Relaxed structures from a DFT study of these cases:
- HfI4 adsorbed on hydroxylated monoclinic ZrO2(-111), with 4.5 bridging OH per nm²
- the reaction HfI4 → HfI3* + I* on hydroxylated monoclinic ZrO2(-111), with 4.5 bridging OH per nm²
- the reaction O-H* + HfI4 → O-HfI3* + HI on hydroxylated monoclinic ZrO2(-111), with 4.5 bridging OH per nm²

They can include metastable forms and reference structures, such as a clean host or a free molecule. Learned potentials proposed many of the starting structures, and made any amorphous part.

A slab (H12HfI4O78Zr36), relaxed in r2SCAN+rVV10 with the first 45 atoms held:
131
Lattice="11.9703 0 0 -4.9808 11.1149 0 0 0 30" pbc="T T F"
H 0.136 2.003 6.001
H 6.455 5.707 6.001
H 0.808 9.414 6
H 7.439 2.71 6.131
H 1.79 6.416 6.131
H -3.862 10.115 6.135
O -0.314 2.757 6.399
O 6.005 6.461 6.4
O 0.357 10.167 6.4
O 7.946 3.331 6.665
O 2.297 7.037 6.664
O -3.355 10.739 6.665
O 10.665 0.424 7.316
O 5.014 4.129 7.315
O -0.636 7.834 7.316
O 4.15 0.677 7.63
O 8.146 0.699 7.563
Zr 9.684 2.355 7.648
O -1.501 4.382 7.631
O 2.496 4.404 7.561
Zr 4.033 6.059 7.648
O -3.154 8.109 7.562
O 4.819 8.087 7.63
Zr -1.617 9.764 7.648
Zr 3.741 2.632 8.046
Zr -1.91 6.337 8.046
Zr 4.411 10.042 8.046
Zr 6.226 0.108 8.101
Zr 0.575 3.813 8.1
Zr 6.894 7.518 8.101
O 1.75 2.014 8.175
O 8.07 5.719 8.178
O 2.42 9.424 8.178
Zr 0.501 0.4 8.405
Zr 6.821 4.106 8.405
Zr 1.17 7.811 8.405
O 5.89 2.14 8.743
O 0.24 5.845 8.743
O 6.559 9.55 8.743
O -0.659 2.231 9.026
O 5.661 5.936 9.027
O 0.01 9.641 9.027
O 8.57 3.07 9.241
O 2.919 6.775 9.241
O -2.731 10.48 9.24
O 3.807 3.016 9.991
O -1.852 6.727 9.976
O 4.462 10.405 9.987
O 6.686 0.181 10.329
O 1.037 3.902 10.314
O 7.339 7.608 10.312
O 0.243 0.318 10.542
O 6.556 4.022 10.544
O 0.921 7.721 10.548
Zr -0.099 5.736 10.838
Zr 6.232 9.447 10.841
Zr 5.553 2.033 10.871
O 4.247 0.465 11.008
O -1.406 4.171 11.004
O 4.916 7.871 11.069
Zr -0.281 2.342 11.163
Zr 8.616 3.561 11.248
Zr 6.045 6.04 11.175
Zr 0.393 9.739 11.182
Zr 2.978 7.247 11.279
Zr -2.677 10.975 11.255
O 9.736 1.726 11.399
O 4.096 5.436 11.439
O -1.557 9.143 11.414
Zr 8.422 0.162 11.578
Zr 2.795 3.847 11.578
Zr -2.879 7.578 11.567
O 1.785 1.883 11.882
O 8.094 5.592 11.86
O 2.475 9.242 11.922
O 7.304 2.002 12.099
O 1.654 5.692 12.103
O -3.997 9.412 12.098
O -1.142 6.595 12.408
O 5.213 10.312 12.426
O 4.546 2.895 12.48
O -0.228 2.812 13.173
O 6.082 6.487 13.227
O 0.457 10.259 13.181
O 8.963 3.665 13.374
O -2.307 11.073 13.384
O 3.361 7.272 13.596
O 8.076 0.055 13.664
O 2.509 3.796 13.675
O -3.208 7.469 13.667
Zr 1.496 1.792 14.029
Zr 7.861 5.466 14.015
O 0.903 7.584 14.106
Zr 2.182 9.199 14.055
O 6.539 3.891 14.246
O 0.278 0.178 14.254
Zr 7.731 2.09 14.301
Zr 1.965 5.748 14.266
Zr -3.487 9.52 14.309
Zr -1.1 6.979 14.354
Zr 5.251 10.728 14.352
Zr 4.58 3.242 14.483
O 0.094 5.161 14.616
O 5.778 1.488 14.711
O 9.814 1.537 14.711
Zr -1.376 3.549 14.773
Zr 5.156 7.441 14.813
O -1.461 8.941 14.759
O 6.511 8.951 14.777
Zr -0.676 10.976 14.775
O 3.297 1.765 15.107
O -2.334 5.469 15.112
O 4.003 9.226 15.108
O 3.738 5.154 15.475
O 0.348 2.591 15.676
O 6.833 6.326 15.657
O 1.054 10.038 15.714
O 8.682 3.128 15.979
O -2.61 10.557 16.018
H 1.959 0.182 16.48
H 0.786 2.874 16.504
H 8.225 3.802 16.496
H 1.004 9.434 16.47
H 6.863 6.07 16.584
O 4.607 7.13 16.885
I 1.212 6.908 17.303
Hf 3.679 5.368 17.52
H 4.662 7.836 17.539
I 5.739 3.455 17.622
I 1.973 3.323 18.523
I 4.304 6.411 20.036

A slab (H12HfI4O78Zr36), relaxed in r2SCAN+rVV10 with the first 45 atoms held:
131
Lattice="11.9703 0 0 -4.9808 11.1149 0 0 0 30" pbc="T T F"
H 0.136 2.003 6.001
H 6.455 5.707 6.001
H 0.808 9.414 6
H 7.439 2.71 6.131
H 1.79 6.416 6.131
H -3.862 10.115 6.135
O -0.314 2.757 6.399
O 6.005 6.461 6.4
O 0.357 10.167 6.4
O 7.946 3.331 6.665
O 2.297 7.037 6.664
O -3.355 10.739 6.665
O 10.665 0.424 7.316
O 5.014 4.129 7.315
O -0.636 7.834 7.316
O 4.15 0.677 7.63
O 8.146 0.699 7.563
Zr 9.684 2.355 7.648
O -1.501 4.382 7.631
O 2.496 4.404 7.561
Zr 4.033 6.059 7.648
O -3.154 8.109 7.562
O 4.819 8.087 7.63
Zr -1.617 9.764 7.648
Zr 3.741 2.632 8.046
Zr -1.91 6.337 8.046
Zr 4.411 10.042 8.046
Zr 6.226 0.108 8.101
Zr 0.575 3.813 8.1
Zr 6.894 7.518 8.101
O 1.75 2.014 8.175
O 8.07 5.719 8.178
O 2.42 9.424 8.178
Zr 0.501 0.4 8.405
Zr 6.821 4.106 8.405
Zr 1.17 7.811 8.405
O 5.89 2.14 8.743
O 0.24 5.845 8.743
O 6.559 9.55 8.743
O -0.659 2.231 9.026
O 5.661 5.936 9.027
O 0.01 9.641 9.027
O 8.57 3.07 9.241
O 2.919 6.775 9.241
O -2.731 10.48 9.24
O 3.787 2.984 9.991
O -1.854 6.725 9.996
O 4.46 10.417 9.981
O 6.67 0.191 10.31
O 1.033 3.883 10.331
O 7.36 7.6 10.316
O 0.249 0.311 10.541
O 6.57 4.026 10.548
O 0.91 7.726 10.541
Zr 5.559 2.029 10.841
Zr 6.231 9.435 10.842
Zr -0.103 5.745 10.875
O -1.401 4.174 11.03
O 4.922 7.876 11.033
O 4.248 0.459 11.093
Zr -0.28 2.328 11.167
Zr 6.046 6.047 11.169
Zr 2.971 7.249 11.245
Zr 0.402 9.738 11.161
Zr 8.621 3.562 11.257
Zr -2.685 10.937 11.278
O 9.732 1.736 11.385
O 4.087 5.423 11.387
O -1.553 9.142 11.422
Zr 8.426 0.167 11.572
Zr 2.771 3.864 11.587
Zr -2.852 7.567 11.606
O 1.787 1.82 11.93
O 8.117 5.599 11.908
O 2.465 9.276 11.862
O 7.298 1.988 12.099
O 1.656 5.704 12.099
O -4.006 9.397 12.104
O 4.552 2.911 12.43
O 5.222 10.367 12.408
O -1.091 6.634 12.475
O -0.24 2.775 13.186
O 6.082 6.47 13.185
O 0.463 10.158 13.201
O 8.967 3.626 13.375
O 3.319 7.352 13.379
O -2.359 10.953 13.557
O 8.074 0.025 13.678
O 2.416 3.747 13.669
O -3.105 7.537 13.75
Zr 7.799 5.472 14.035
Zr 2.213 9.131 13.997
Zr 1.475 1.777 14.056
Zr 7.804 2.085 14.312
O 6.596 3.867 14.325
Zr 2.086 5.772 14.327
O 0.921 7.566 14.301
Zr 4.582 3.286 14.361
Zr -3.659 9.43 14.393
Zr 5.218 10.652 14.361
O 0.261 0.142 14.456
Zr -1.054 6.953 14.492
O 6.383 8.834 14.513
O 5.84 1.482 14.742
O 0.13 5.154 14.662
O 4.182 5.213 14.709
Zr -0.567 11.101 14.719
O 9.826 1.506 14.754
Zr -1.365 3.557 14.768
Zr 4.937 7.233 14.787
O -2.369 5.441 15.033
O 3.296 1.786 15.062
O 3.965 9.169 15.12
O -1.357 9.004 15.322
O 6.694 6.32 15.733
O 0.357 2.625 15.752
O 1.052 9.901 15.776
O 8.704 3.127 16.02
O 3.032 6.8 15.988
H 0.185 1.966 16.433
H 7.187 6.882 16.354
H 1.677 10.345 16.376
H 8.271 3.86 16.474
H 2.647 7.471 16.579
O 4.155 0.056 16.878
H 3.563 0.661 17.332
I -3.862 9.254 17.307
Hf -0.504 9.213 17.351
I -0.73 6.434 17.668
I 2.118 9.101 18.56
I -1.299 9.907 19.94

A slab (H12HfI4O78Zr36), relaxed in r2SCAN+rVV10 with the first 45 atoms held:
131
Lattice="11.9703 0 0 -4.9808 11.1149 0 0 0 30" pbc="T T F"
H 0.136 2.003 6.001
H 6.455 5.707 6.001
H 0.808 9.414 6
H 7.439 2.71 6.131
H 1.79 6.416 6.131
H -3.862 10.115 6.135
O -0.314 2.757 6.399
O 6.005 6.461 6.4
O 0.357 10.167 6.4
O 7.946 3.331 6.665
O 2.297 7.037 6.664
O -3.355 10.739 6.665
O 10.665 0.424 7.316
O 5.014 4.129 7.315
O -0.636 7.834 7.316
O 4.15 0.677 7.63
O 8.146 0.699 7.563
Zr 9.684 2.355 7.648
O -1.501 4.382 7.631
O 2.496 4.404 7.561
Zr 4.033 6.059 7.648
O -3.154 8.109 7.562
O 4.819 8.087 7.63
Zr -1.617 9.764 7.648
Zr 3.741 2.632 8.046
Zr -1.91 6.337 8.046
Zr 4.411 10.042 8.046
Zr 6.226 0.108 8.101
Zr 0.575 3.813 8.1
Zr 6.894 7.518 8.101
O 1.75 2.014 8.175
O 8.07 5.719 8.178
O 2.42 9.424 8.178
Zr 0.501 0.4 8.405
Zr 6.821 4.106 8.405
Zr 1.17 7.811 8.405
O 5.89 2.14 8.743
O 0.24 5.845 8.743
O 6.559 9.55 8.743
O -0.659 2.231 9.026
O 5.661 5.936 9.027
O 0.01 9.641 9.027
O 8.57 3.07 9.241
O 2.919 6.775 9.241
O -2.731 10.48 9.24
O 3.81 3.024 9.984
O -1.842 6.734 9.974
O 4.456 10.407 10.001
O 6.693 0.189 10.327
O 1.037 3.911 10.313
O 7.337 7.613 10.315
O 0.238 0.316 10.544
O 6.555 4.005 10.546
O 0.919 7.726 10.542
Zr -0.095 5.741 10.839
Zr 5.568 2.022 10.857
Zr 6.213 9.457 10.869
O 4.244 0.471 11
O -1.403 4.165 10.993
O 4.919 7.869 11.061
Zr -0.283 2.341 11.164
Zr 8.625 3.54 11.249
Zr 6.054 6.03 11.153
Zr 0.39 9.748 11.172
Zr 2.977 7.276 11.275
Zr -2.681 10.977 11.25
O 9.745 1.713 11.405
O -1.558 9.143 11.415
O 4.094 5.451 11.453
Zr 8.438 0.139 11.624
Zr 2.783 3.863 11.562
Zr -2.879 7.575 11.562
O 8.122 5.573 11.816
O 1.779 1.889 11.867
O 2.44 9.273 11.915
O 7.307 1.97 12.132
O 1.672 5.718 12.099
O -3.996 9.412 12.096
O 4.538 2.897 12.449
O -1.147 6.569 12.414
O 5.19 10.286 12.49
O -0.216 2.845 13.179
O 6.124 6.422 13.191
O 0.436 10.285 13.182
O 8.99 3.66 13.368
O -2.337 11.095 13.374
O 3.376 7.448 13.577
O 2.455 3.785 13.658
O -3.228 7.443 13.653
O 8.093 0.007 13.752
Zr 1.499 1.789 14.015
Zr 7.916 5.439 13.973
O 0.899 7.583 14.038
Zr 2.108 9.226 14.073
O 0.235 0.179 14.215
O 6.563 3.881 14.234
Zr 7.72 2.092 14.34
Zr 2.051 5.776 14.259
Zr -1.07 6.994 14.349
Zr -3.555 9.502 14.281
Zr 4.569 3.315 14.393
Zr 5.248 10.718 14.481
O 9.829 1.561 14.689
O 0.173 5.188 14.736
O -1.513 8.946 14.702
O 6.437 8.865 14.695
O 5.776 1.534 14.818
Zr -1.349 3.559 14.771
Zr 5.132 7.208 14.772
Zr -0.726 11.009 14.772
O 4.048 5.306 14.987
O 3.286 1.816 15.103
O -2.292 5.467 15.096
O 3.844 9.233 15.493
O 0.378 2.586 15.73
O 6.893 6.165 15.682
O 0.913 9.976 15.665
O 8.65 3.153 15.988
O -2.661 10.563 15.974
H 0.87 3.073 16.399
H 8.205 3.874 16.448
H 7.331 6.685 16.361
H 1.839 0.123 16.467
H 1.234 10.227 16.556
O 4.982 7.397 16.915
I 1.709 6.927 17.221
H 5.215 6.69 17.525
I 5.96 10.905 17.549
Hf 3.867 8.993 17.555
I 2.069 10.908 18.602
I 4.522 8.013 20.082

A slab (H12HfI4O78Zr36), relaxed in r2SCAN+rVV10 with the first 45 atoms held:
131
Lattice="11.9703 0 0 -4.9808 11.1149 0 0 0 30" pbc="T T F"
H 0.136 2.003 6.001
H 6.455 5.707 6.001
H 0.808 9.414 6
H 7.439 2.71 6.131
H 1.79 6.416 6.131
H -3.862 10.115 6.135
O -0.314 2.757 6.399
O 6.005 6.461 6.4
O 0.357 10.167 6.4
O 7.946 3.331 6.665
O 2.297 7.037 6.664
O -3.355 10.739 6.665
O 10.665 0.424 7.316
O 5.014 4.129 7.315
O -0.636 7.834 7.316
O 4.15 0.677 7.63
O 8.146 0.699 7.563
Zr 9.684 2.355 7.648
O -1.501 4.382 7.631
O 2.496 4.404 7.561
Zr 4.033 6.059 7.648
O -3.154 8.109 7.562
O 4.819 8.087 7.63
Zr -1.617 9.764 7.648
Zr 3.741 2.632 8.046
Zr -1.91 6.337 8.046
Zr 4.411 10.042 8.046
Zr 6.226 0.108 8.101
Zr 0.575 3.813 8.1
Zr 6.894 7.518 8.101
O 1.75 2.014 8.175
O 8.07 5.719 8.178
O 2.42 9.424 8.178
Zr 0.501 0.4 8.405
Zr 6.821 4.106 8.405
Zr 1.17 7.811 8.405
O 5.89 2.14 8.743
O 0.24 5.845 8.743
O 6.559 9.55 8.743
O -0.659 2.231 9.026
O 5.661 5.936 9.027
O 0.01 9.641 9.027
O 8.57 3.07 9.241
O 2.919 6.775 9.241
O -2.731 10.48 9.24
O 3.799 3.013 9.996
O -1.854 6.721 9.974
O 4.455 10.4 9.988
O 6.686 0.176 10.334
O 1.039 3.894 10.313
O 7.335 7.605 10.305
O 0.245 0.322 10.543
O 6.556 4.019 10.541
O 0.921 7.724 10.544
Zr -0.087 5.731 10.837
Zr 6.226 9.443 10.839
Zr 5.553 2.034 10.865
O 4.253 0.466 11.026
O -1.403 4.172 11.015
O 4.914 7.868 11.083
Zr -0.281 2.342 11.166
Zr 8.617 3.558 11.249
Zr 6.046 6.038 11.162
Zr 0.391 9.737 11.181
Zr 2.969 7.228 11.288
Zr -2.678 10.974 11.256
O 9.732 1.726 11.396
O 4.097 5.428 11.425
O -1.559 9.145 11.398
Zr 8.421 0.161 11.588
Zr 2.785 3.859 11.595
Zr -2.88 7.579 11.557
O 1.793 1.888 11.895
O 8.096 5.588 11.854
O 2.465 9.223 11.942
O 7.3 2.001 12.106
O 1.643 5.691 12.102
O -3.999 9.408 12.087
O -1.116 6.628 12.398
O 5.216 10.331 12.417
O 4.562 2.909 12.479
O -0.222 2.802 13.177
O 6.078 6.475 13.215
O 0.441 10.216 13.204
O 8.975 3.665 13.376
O -2.318 11.049 13.376
O 3.339 7.218 13.602
O -3.212 7.459 13.65
O 8.068 0.048 13.674
O 2.532 3.815 13.715
Zr 1.497 1.775 14.028
Zr 7.871 5.465 14.014
Zr 2.174 9.169 14.066
O 0.278 0.166 14.277
Zr 7.751 2.083 14.316
O 6.565 3.881 14.27
Zr -1.104 6.966 14.338
O 0.916 7.563 14.33
Zr -3.488 9.509 14.303
Zr 5.251 10.707 14.347
Zr 1.993 5.729 14.382
Zr 4.615 3.243 14.46
O 0.065 5.161 14.607
O 9.825 1.522 14.706
O -1.471 8.931 14.749
O 6.499 8.92 14.701
O 5.809 1.504 14.82
Zr -1.373 3.55 14.773
Zr 5.17 7.394 14.793
Zr -0.678 10.957 14.793
O 3.326 1.738 15.033
O -2.34 5.475 15.121
O 3.991 9.191 15.06
O 3.998 5.167 15.483
O 6.841 6.322 15.645
O 0.356 2.605 15.673
O 1.047 9.993 15.747
O 8.693 3.11 15.988
O -2.596 10.556 16.012
H 1.988 0.177 16.496
H 0.801 2.78 16.524
H 8.219 3.766 16.519
O 1.927 5.989 16.534
H 6.845 5.953 16.542
H 1.503 10.365 16.508
H 1.196 6.313 17.07
Hf 3.58 5.235 17.535
I 4.882 7.796 17.792
I 6.107 4.01 18.125
I 2.555 2.671 18.173
I 2.233 6.111 19.855

A slab (H12HfI4O78Zr36), relaxed in r2SCAN+rVV10 with the first 45 atoms held:
131
Lattice="11.9703 0 0 -4.9808 11.1149 0 0 0 30" pbc="T T F"
H 0.136 2.003 6.001
H 6.455 5.707 6.001
H 0.808 9.414 6
H 7.439 2.71 6.131
H 1.79 6.416 6.131
H -3.862 10.115 6.135
O -0.314 2.757 6.399
O 6.005 6.461 6.4
O 0.357 10.167 6.4
O 7.946 3.331 6.665
O 2.297 7.037 6.664
O -3.355 10.739 6.665
O 10.665 0.424 7.316
O 5.014 4.129 7.315
O -0.636 7.834 7.316
O 4.15 0.677 7.63
O 8.146 0.699 7.563
Zr 9.684 2.355 7.648
O -1.501 4.382 7.631
O 2.496 4.404 7.561
Zr 4.033 6.059 7.648
O -3.154 8.109 7.562
O 4.819 8.087 7.63
Zr -1.617 9.764 7.648
Zr 3.741 2.632 8.046
Zr -1.91 6.337 8.046
Zr 4.411 10.042 8.046
Zr 6.226 0.108 8.101
Zr 0.575 3.813 8.1
Zr 6.894 7.518 8.101
O 1.75 2.014 8.175
O 8.07 5.719 8.178
O 2.42 9.424 8.178
Zr 0.501 0.4 8.405
Zr 6.821 4.106 8.405
Zr 1.17 7.811 8.405
O 5.89 2.14 8.743
O 0.24 5.845 8.743
O 6.559 9.55 8.743
O -0.659 2.231 9.026
O 5.661 5.936 9.027
O 0.01 9.641 9.027
O 8.57 3.07 9.241
O 2.919 6.775 9.241
O -2.731 10.48 9.24
O 3.799 3.013 9.997
O -1.854 6.721 9.974
O 4.455 10.401 9.988
O 6.686 0.177 10.334
O 1.039 3.894 10.313
O 7.335 7.605 10.305
O 0.246 0.323 10.544
O 6.556 4.02 10.541
O 0.921 7.724 10.545
Zr -0.087 5.732 10.837
Zr 6.226 9.443 10.838
Zr 5.554 2.035 10.864
O 4.253 0.466 11.026
O -1.403 4.172 11.015
O 4.914 7.869 11.083
Zr -0.281 2.343 11.166
Zr 8.617 3.558 11.25
Zr 6.046 6.038 11.162
Zr 0.391 9.737 11.181
Zr 2.969 7.229 11.288
Zr -2.678 10.974 11.256
O 9.732 1.726 11.396
O 4.097 5.428 11.425
O -1.558 9.145 11.398
Zr 8.421 0.162 11.588
Zr 2.785 3.86 11.596
Zr -2.88 7.579 11.556
O 1.794 1.889 11.897
O 8.097 5.589 11.854
O 2.464 9.224 11.941
O 7.301 2.001 12.106
O 1.643 5.69 12.102
O -4 9.407 12.085
O -1.116 6.626 12.398
O 5.215 10.331 12.416
O 4.563 2.911 12.478
O -0.221 2.805 13.178
O 6.079 6.476 13.215
O 0.441 10.219 13.204
O 8.976 3.665 13.377
O -2.319 11.045 13.375
O 3.339 7.218 13.599
O -3.211 7.46 13.65
O 8.068 0.049 13.674
O 2.535 3.818 13.718
Zr 1.496 1.774 14.028
Zr 7.872 5.466 14.015
Zr 2.173 9.17 14.065
O 0.277 0.167 14.273
Zr 7.753 2.084 14.318
O 6.566 3.882 14.271
Zr -1.103 6.967 14.339
O 0.916 7.564 14.327
Zr -3.489 9.508 14.303
Zr 5.25 10.707 14.346
Zr 1.995 5.731 14.383
Zr 4.617 3.244 14.458
O 0.068 5.162 14.615
O 9.826 1.523 14.708
O 6.499 8.922 14.701
O 5.81 1.507 14.824
Zr -1.371 3.55 14.775
Zr 5.169 7.392 14.793
O -1.471 8.932 14.751
Zr -0.679 10.957 14.793
O 3.327 1.736 15.026
O -2.339 5.475 15.121
O 3.99 9.19 15.057
O 4.011 5.174 15.482
O 6.845 6.327 15.645
O 0.357 2.603 15.677
O 1.047 9.993 15.747
O 8.692 3.111 15.989
O -2.602 10.557 16.011
H 1.979 0.176 16.495
H 0.808 2.79 16.521
H 8.217 3.765 16.521
O 1.943 6.002 16.532
H 6.852 5.958 16.542
H 1.505 10.368 16.506
H 1.214 6.33 17.07
Hf 3.597 5.246 17.534
I 4.887 7.812 17.793
I 2.598 2.671 18.152
I 6.134 4.051 18.155
I 2.233 6.107 19.849

A slab (H12HfI4O78Zr36), relaxed in r2SCAN+rVV10 with the first 45 atoms held:
131
Lattice="11.9703 0 0 -4.9808 11.1149 0 0 0 30" pbc="T T F"
H 0.136 2.003 6.001
H 6.455 5.707 6.001
H 0.808 9.414 6
H 7.439 2.71 6.131
H 1.79 6.416 6.131
H -3.862 10.115 6.135
O -0.314 2.757 6.399
O 6.005 6.461 6.4
O 0.357 10.167 6.4
O 7.946 3.331 6.665
O 2.297 7.037 6.664
O -3.355 10.739 6.665
O 10.665 0.424 7.316
O 5.014 4.129 7.315
O -0.636 7.834 7.316
O 4.15 0.677 7.63
O 8.146 0.699 7.563
Zr 9.684 2.355 7.648
O -1.501 4.382 7.631
O 2.496 4.404 7.561
Zr 4.033 6.059 7.648
O -3.154 8.109 7.562
O 4.819 8.087 7.63
Zr -1.617 9.764 7.648
Zr 3.741 2.632 8.046
Zr -1.91 6.337 8.046
Zr 4.411 10.042 8.046
Zr 6.226 0.108 8.101
Zr 0.575 3.813 8.1
Zr 6.894 7.518 8.101
O 1.75 2.014 8.175
O 8.07 5.719 8.178
O 2.42 9.424 8.178
Zr 0.501 0.4 8.405
Zr 6.821 4.106 8.405
Zr 1.17 7.811 8.405
O 5.89 2.14 8.743
O 0.24 5.845 8.743
O 6.559 9.55 8.743
O -0.659 2.231 9.026
O 5.661 5.936 9.027
O 0.01 9.641 9.027
O 8.57 3.07 9.241
O 2.919 6.775 9.241
O -2.731 10.48 9.24
O 3.797 3.008 9.984
O -1.859 6.704 9.991
O 4.472 10.428 9.991
O 6.689 0.198 10.319
O 1.027 3.901 10.31
O 7.351 7.598 10.327
O 0.238 0.313 10.543
O 6.569 4.019 10.544
O 0.91 7.724 10.546
Zr 5.557 2.031 10.841
Zr -0.091 5.737 10.845
Zr 6.222 9.446 10.869
O 4.252 0.466 11.026
O -1.405 4.167 11.04
O 4.916 7.878 11.026
Zr -0.269 2.329 11.153
Zr 6.036 6.04 11.171
Zr 0.39 9.748 11.17
Zr 8.625 3.555 11.272
Zr 2.966 7.263 11.259
Zr -2.68 10.961 11.254
O 9.746 1.734 11.442
O 4.084 5.439 11.396
O -1.563 9.128 11.403
Zr 8.442 0.146 11.585
Zr 2.775 3.87 11.579
Zr -2.881 7.565 11.589
O 1.797 1.871 11.854
O 8.094 5.56 11.91
O 2.453 9.29 11.884
O 7.304 1.995 12.115
O 1.647 5.697 12.107
O -3.998 9.404 12.104
O 4.563 2.941 12.425
O -1.117 6.59 12.445
O 5.209 10.311 12.473
O -0.192 2.818 13.171
O 6.075 6.494 13.202
O 0.428 10.185 13.189
O 3.321 7.355 13.386
O -2.311 11.066 13.384
O 8.954 3.65 13.487
O 8.118 0.059 13.697
O 2.443 3.742 13.674
O -3.225 7.455 13.687
Zr 1.555 1.753 14.01
Zr 2.17 9.178 14.029
Zr 7.81 5.487 14.058
O 0.228 0.184 14.198
Zr 7.703 2.032 14.283
Zr 2.131 5.79 14.322
O 0.927 7.577 14.287
Zr -3.575 9.498 14.316
Zr 4.577 3.252 14.378
O 6.606 3.85 14.437
Zr -1.074 6.983 14.381
Zr 5.243 10.722 14.458
O 5.748 1.43 14.613
Zr -1.229 3.604 14.729
O 0.176 5.201 14.795
O 4.176 5.226 14.765
Zr 4.953 7.266 14.786
O -1.485 8.922 14.785
O 6.474 8.909 14.794
Zr -0.695 10.947 14.779
O 9.726 1.654 14.983
O 3.316 1.767 15.132
O 3.974 9.173 15.079
O -2.365 5.476 15.15
O 0.427 2.508 15.679
O 1.052 9.998 15.746
O 6.683 6.324 15.764
O 3.02 6.854 16.019
O -2.7 10.552 15.998
H 1.563 10.571 16.336
H 7.175 6.897 16.36
H 1.825 0.138 16.48
H 0.881 2.877 16.452
H 2.575 7.592 16.451
O -1.659 3.732 16.96
H 9.802 4.557 16.988
I 7.481 1.871 17.401
I 5.789 10.604 17.714
Hf 10.333 2.186 18.193
I 0.991 2.644 19.002
I 9.378 2.73 20.648

A slab (H12O78Zr36), relaxed in r2SCAN+rVV10 with the first 45 atoms held:
126
Lattice="11.9703 0 0 -4.9808 11.1149 0 0 0 30" pbc="T T F"
H 0.136 2.003 6.001
H 6.455 5.707 6.001
H 0.808 9.414 6
H 7.439 2.71 6.131
H 1.79 6.416 6.131
H -3.862 10.115 6.135
O -0.314 2.757 6.399
O 6.005 6.461 6.4
O 0.357 10.167 6.4
O 7.946 3.331 6.665
O 2.297 7.037 6.664
O -3.355 10.739 6.665
O 10.665 0.424 7.316
O 5.014 4.129 7.315
O -0.636 7.834 7.316
O 4.15 0.677 7.63
O 8.146 0.699 7.563
Zr 9.684 2.355 7.648
O -1.501 4.382 7.631
O 2.496 4.404 7.561
Zr 4.033 6.059 7.648
O -3.154 8.109 7.562
O 4.819 8.087 7.63
Zr -1.617 9.764 7.648
Zr 3.741 2.632 8.046
Zr -1.91 6.337 8.046
Zr 4.411 10.042 8.046
Zr 6.226 0.108 8.101
Zr 0.575 3.813 8.1
Zr 6.894 7.518 8.101
O 1.75 2.014 8.175
O 8.07 5.719 8.178
O 2.42 9.424 8.178
Zr 0.501 0.4 8.405
Zr 6.821 4.106 8.405
Zr 1.17 7.811 8.405
O 5.89 2.14 8.743
O 0.24 5.845 8.743
O 6.559 9.55 8.743
O -0.659 2.231 9.026
O 5.661 5.936 9.027
O 0.01 9.641 9.027
O 8.57 3.07 9.241
O 2.919 6.775 9.241
O -2.731 10.48 9.24
O 3.807 3.005 9.982
O -1.852 6.711 9.992
O 4.457 10.402 9.991
O 6.684 0.187 10.321
O 1.029 3.903 10.309
O 7.349 7.608 10.328
O 0.233 0.307 10.54
O 0.921 7.727 10.543
O 6.558 4.019 10.55
Zr -0.107 5.738 10.833
Zr 6.232 9.446 10.848
Zr 5.567 2.027 10.854
O 4.249 0.466 11.027
O -1.404 4.171 11.03
O 4.921 7.872 11.058
Zr -0.29 2.333 11.165
Zr 6.049 6.04 11.2
Zr 0.388 9.745 11.174
Zr 8.612 3.554 11.263
Zr 2.985 7.274 11.27
Zr -2.682 10.961 11.257
O 9.733 1.723 11.405
O 4.078 5.437 11.44
O -1.561 9.137 11.403
Zr 2.781 3.843 11.542
Zr 8.419 0.156 11.592
Zr -2.874 7.571 11.595
O 1.769 1.862 11.861
O 8.127 5.576 11.864
O 2.443 9.272 11.912
O 7.294 1.992 12.111
O 1.644 5.706 12.099
O -3.996 9.406 12.114
O 4.539 2.904 12.442
O 5.205 10.313 12.434
O -1.049 6.64 12.454
O -0.243 2.801 13.187
O 6.106 6.441 13.218
O 0.428 10.201 13.204
O 8.959 3.644 13.4
O -2.312 11.067 13.396
O 3.281 7.364 13.49
O 2.427 3.725 13.616
O 8.07 0.053 13.687
O -3.194 7.448 13.674
Zr 1.504 1.765 14.013
Zr 7.849 5.464 14.031
Zr 2.174 9.197 14.071
Zr 2.062 5.727 14.182
O 0.263 0.173 14.271
Zr 7.717 2.078 14.343
O 6.54 3.865 14.288
Zr -3.527 9.488 14.332
Zr 4.543 3.309 14.39
Zr -1.051 6.951 14.408
Zr 5.247 10.682 14.376
O 0.986 7.546 14.578
O 5.77 1.489 14.788
O 9.817 1.516 14.796
Zr -1.367 3.519 14.782
O 0.177 5.136 14.799
O -1.47 8.91 14.818
O 6.497 8.925 14.785
Zr -0.69 10.986 14.787
Zr 5.053 7.327 14.894
O 3.93 5.263 14.981
O 3.289 1.808 15.117
O -2.302 5.451 15.11
O 3.963 9.205 15.121
O 6.831 6.27 15.679
O 0.379 2.551 15.757
O 1.008 10.039 15.782
O 8.625 3.141 16.027
O -2.629 10.573 16.024
H 0.896 3.168 16.285
H 0.762 9.282 16.325
H 1.899 0.21 16.424
H 8.18 3.888 16.441
H 6.823 6.308 16.638
O 4.687 7.227 16.87
H 4.315 8.034 17.234
